Relaxed structures: Pm-3m HoTl(110) on Pmc21 AlGaN2(100) [wurtzite (11-20)]

3 cells of HoTl(110) on 2 of AlGaN2(100), with [1-10] along [001]; the film is strained by −2.9% and −3.6% in the plane and +3.4% along its normal. The learned potential PET-MAD placed the film on the substrate, for up to three pairs of terminations. DFT then relaxed up to 6 Å on each side of the interface, with the rest of the substrate held and the rest of the film rigid, and the same atoms of each slab alone.

The interface (24 Al, 24 Ga, 15 Ho, 48 N and 15 Tl atoms), relaxed in r2SCAN+rVV10:
126
Lattice="5.0877 0 0 0 10.8702 0 0 0 44.8" pbc="T T F"
N 3.234 1.844 7
N 0.689 3.591 7
N 3.234 7.279 7
N 0.689 9.027 7
Al 4.994 1.993 7.212
Al 2.449 3.441 7.215
Al 4.994 7.428 7.212
Al 2.449 8.876 7.215
Ga 2.554 0.9 8.516
Ga 0.01 4.534 8.518
Ga 2.554 6.335 8.516
Ga 0.01 9.969 8.518
N 0.597 0.937 8.568
N 3.14 4.497 8.57
N 0.597 6.372 8.568
N 3.14 9.932 8.57
N 3.195 1.842 10.134
N 0.65 3.593 10.134
N 3.195 7.277 10.134
N 0.65 9.028 10.134
Al 0.003 1.819 10.159
Al 2.546 3.615 10.159
Al 0.003 7.254 10.159
Al 2.546 9.05 10.159
N 0.588 0.94 11.711
Ga 2.547 0.913 11.708
Ga 0.003 4.521 11.708
N 3.132 4.494 11.712
Ga 2.547 6.348 11.708
N 0.588 6.375 11.711
N 3.132 9.929 11.712
Ga 0.003 9.956 11.708
Al 0 1.816 13.277
N 3.199 1.854 13.277
N 0.655 3.581 13.277
Al 2.544 3.619 13.277
Al 0 7.251 13.277
N 3.199 7.289 13.277
N 0.655 9.017 13.277
Al 2.544 9.054 13.277
N 0.58 0.944 14.847
Ga 2.542 0.915 14.847
N 3.124 4.491 14.847
Ga 5.086 4.52 14.847
N 0.58 6.379 14.847
Ga 2.542 6.35 14.847
N 3.124 9.926 14.847
Ga 5.086 9.955 14.847
Al 0 1.816 16.418
N 3.199 1.854 16.418
N 0.655 3.581 16.418
Al 2.544 3.619 16.418
Al 0 7.251 16.418
N 3.199 7.289 16.418
N 0.655 9.017 16.418
Al 2.544 9.054 16.418
N 0.58 0.944 17.989
Ga 2.542 0.915 17.989
N 3.124 4.491 17.989
Ga 5.086 4.52 17.989
N 0.58 6.379 17.989
Ga 2.542 6.35 17.989
N 3.124 9.926 17.989
Ga 5.086 9.955 17.989
N 3.2 7.286 19.543
Al 2.54 9.054 19.544
Al 0.003 1.818 19.572
N 3.199 1.853 19.558
N 0.653 3.585 19.569
Al 2.545 3.617 19.566
Al 0.002 7.246 19.567
N 0.65 9.017 19.556
Ga 2.544 0.932 21.131
N 3.127 4.474 21.143
Ga 2.547 6.321 21.086
N 0.596 6.358 21.131
N 3.122 9.955 21.086
Ga 5.074 9.96 21.124
N 0.587 0.948 21.153
Ga 5.086 4.503 21.16
N 3.247 7.329 22.581
Al 2.515 9.057 22.618
N 3.231 1.878 22.713
Al 0.042 7.232 22.725
N 0.637 9.008 22.674
Al 0.033 1.802 22.758
N 0.644 3.572 22.752
Al 2.533 3.657 22.764
Ga 2.626 6.46 24.114
Ga 2.639 0.842 24.201
N 3.066 9.878 24.161
Ga 5.014 4.516 24.345
N 3.065 4.597 24.285
N 0.655 6.365 24.303
Ga 4.978 9.857 24.307
N 0.646 0.938 24.353
Ho 1.182 2.287 26.086
Ho 1.974 9.503 26.109
Ho 1.528 5.778 26.441
Tl 4.21 7.585 26.449
Tl 3.771 0.892 26.963
Tl 4.035 4.112 27.058
Tl 1.698 7.904 29.188
Ho 4.224 9.674 29.229
Tl 1.653 0.598 29.288
Ho 4.207 6.146 29.325
Tl 1.607 4.247 29.377
Ho 4.182 2.421 29.539
Tl 4.144 0.609 32.07
Ho 1.6 2.42 32.07
Tl 4.144 4.232 32.07
Ho 1.6 6.043 32.07
Tl 4.144 7.855 32.07
Ho 1.6 9.667 32.07
Ho 4.141 2.417 34.808
Ho 4.141 6.041 34.808
Ho 4.141 9.664 34.808
Tl 1.6 0.606 34.859
Tl 1.6 4.23 34.859
Tl 1.6 7.853 34.859
Ho 1.588 2.401 37.637
Ho 1.588 6.024 37.637
Ho 1.588 9.647 37.637
Tl 4.13 0.59 37.695
Tl 4.13 4.213 37.695
Tl 4.13 7.836 37.695

The strained slab of Pm-3m HoTl(110) alone (15 Ho and 15 Tl atoms), relaxed in r2SCAN+rVV10:
30
Lattice="5.0877 0 0 0 10.8702 0 0 0 25.6" pbc="T T F"
Tl 4.16 0.521 7.199
Tl 4.16 4.145 7.197
Tl 4.16 7.768 7.198
Ho 1.62 2.334 7.317
Ho 1.62 5.956 7.317
Ho 1.62 9.58 7.317
Ho 4.206 2.357 10.031
Ho 4.206 5.981 10.033
Ho 4.206 9.604 10.031
Tl 1.662 0.542 10.069
Tl 1.662 4.165 10.069
Tl 1.662 7.789 10.069
Tl 4.231 0.56 12.793
Ho 1.687 2.372 12.793
Tl 4.231 4.184 12.793
Ho 1.687 5.995 12.793
Tl 4.231 7.807 12.793
Ho 1.687 9.619 12.793
Ho 4.228 2.369 15.531
Ho 4.228 5.993 15.531
Ho 4.228 9.616 15.531
Tl 1.687 0.558 15.582
Tl 1.687 4.182 15.582
Tl 1.687 7.805 15.582
Tl 4.217 0.542 18.418
Ho 1.675 2.353 18.36
Tl 4.217 4.165 18.418
Ho 1.675 5.976 18.36
Tl 4.217 7.788 18.418
Ho 1.675 9.599 18.36

The interface (24 Al, 24 Ga, 15 Ho, 48 N and 15 Tl atoms), relaxed in r2SCAN+rVV10:
126
Lattice="5.0877 0 0 0 10.8702 0 0 0 44.8" pbc="T T F"
N 0.616 0.947 7.016
N 3.158 4.485 7.016
N 0.616 6.382 7.016
N 3.158 9.92 7.016
Ga 2.424 0.736 7.196
Ga 4.968 4.695 7.196
Ga 2.424 6.171 7.196
Ga 4.968 10.13 7.196
Al 0.004 1.836 8.524
N 3.204 1.845 8.549
N 0.656 3.588 8.55
Al 2.545 3.597 8.523
Al 0.004 7.271 8.524
N 3.204 7.28 8.549
N 0.656 9.024 8.55
Al 2.545 9.032 8.523
Ga 2.541 0.906 10.149
N 0.579 0.953 10.126
N 3.122 4.481 10.125
Ga 5.083 4.528 10.15
Ga 2.541 6.341 10.149
N 0.579 6.388 10.126
N 3.122 9.916 10.125
Ga 5.083 9.963 10.15
Al 5.086 1.818 11.7
N 3.194 1.85 11.699
N 0.649 3.585 11.7
Al 2.541 3.617 11.7
N 3.194 7.285 11.699
Al 5.086 7.253 11.7
N 0.649 9.02 11.7
Al 2.541 9.052 11.7
N 0.58 0.944 13.268
Ga 2.542 0.915 13.268
N 3.124 4.491 13.268
Ga 5.086 4.52 13.268
N 0.58 6.379 13.268
Ga 2.542 6.35 13.268
N 3.124 9.926 13.268
Ga 5.086 9.955 13.268
Al 0 1.816 14.839
N 3.199 1.854 14.839
N 0.655 3.581 14.839
Al 2.544 3.619 14.839
Al 0 7.251 14.839
N 3.199 7.289 14.839
N 0.655 9.017 14.839
Al 2.544 9.054 14.839
N 0.58 0.944 16.41
Ga 2.542 0.915 16.41
N 3.124 4.491 16.41
Ga 5.086 4.52 16.41
N 0.58 6.379 16.41
Ga 2.542 6.35 16.41
N 3.124 9.926 16.41
Ga 5.086 9.955 16.41
Al 0 1.816 17.981
N 3.199 1.854 17.981
N 0.655 3.581 17.981
Al 2.544 3.619 17.981
Al 0 7.251 17.981
N 3.199 7.289 17.981
N 0.655 9.017 17.981
Al 2.544 9.054 17.981
Ga 2.544 0.916 19.537
N 3.133 4.499 19.547
N 3.137 9.933 19.526
N 0.587 0.94 19.55
Ga 0.005 4.521 19.561
N 0.587 6.376 19.56
Ga 2.547 6.351 19.556
Ga 0.005 9.95 19.557
Al 5.086 1.823 21.11
N 3.199 1.876 21.09
Al 2.553 3.639 21.113
Al 0.006 7.237 21.142
N 3.201 7.266 21.138
N 0.671 9.008 21.128
Al 2.56 9.032 21.064
N 0.661 3.593 21.154
Ga 2.528 0.914 22.625
N 3.189 9.976 22.557
N 0.577 0.944 22.68
N 3.159 4.509 22.705
N 0.581 6.36 22.737
Ga 0.05 9.948 22.728
Ga 0.029 4.511 22.763
Ga 2.541 6.382 22.774
Al 2.599 9.101 24.03
Al 2.587 3.495 24.142
N 3.144 1.77 24.203
Al 4.992 1.801 24.242
Al 5.032 7.291 24.274
N 3.174 7.383 24.286
N 0.76 8.988 24.282
N 0.72 3.568 24.379
Ho 2.063 1.21 26.172
Ho 1.194 4.847 26.276
Tl 4.4 10.299 26.337
Ho 1.695 8.431 26.52
Tl 3.766 3.521 27.014
Tl 4.184 6.811 27.039
Tl 1.745 10.606 29.203
Ho 4.274 1.495 29.3
Ho 4.252 8.855 29.332
Tl 1.693 3.277 29.356
Tl 1.646 6.948 29.419
Ho 4.211 5.132 29.565
Ho 1.636 1.485 32.105
Tl 4.18 3.296 32.105
Ho 1.636 5.108 32.105
Tl 4.18 6.92 32.105
Ho 1.636 8.731 32.105
Tl 4.18 10.543 32.105
Ho 4.177 1.482 34.843
Ho 4.177 5.105 34.843
Ho 4.177 8.729 34.843
Tl 1.635 3.294 34.894
Tl 1.635 6.918 34.894
Tl 1.635 10.541 34.894
Ho 1.624 1.465 37.672
Tl 4.166 3.277 37.73
Ho 1.624 5.088 37.672
Tl 4.166 6.901 37.73
Ho 1.624 8.712 37.672
Tl 4.166 10.524 37.73
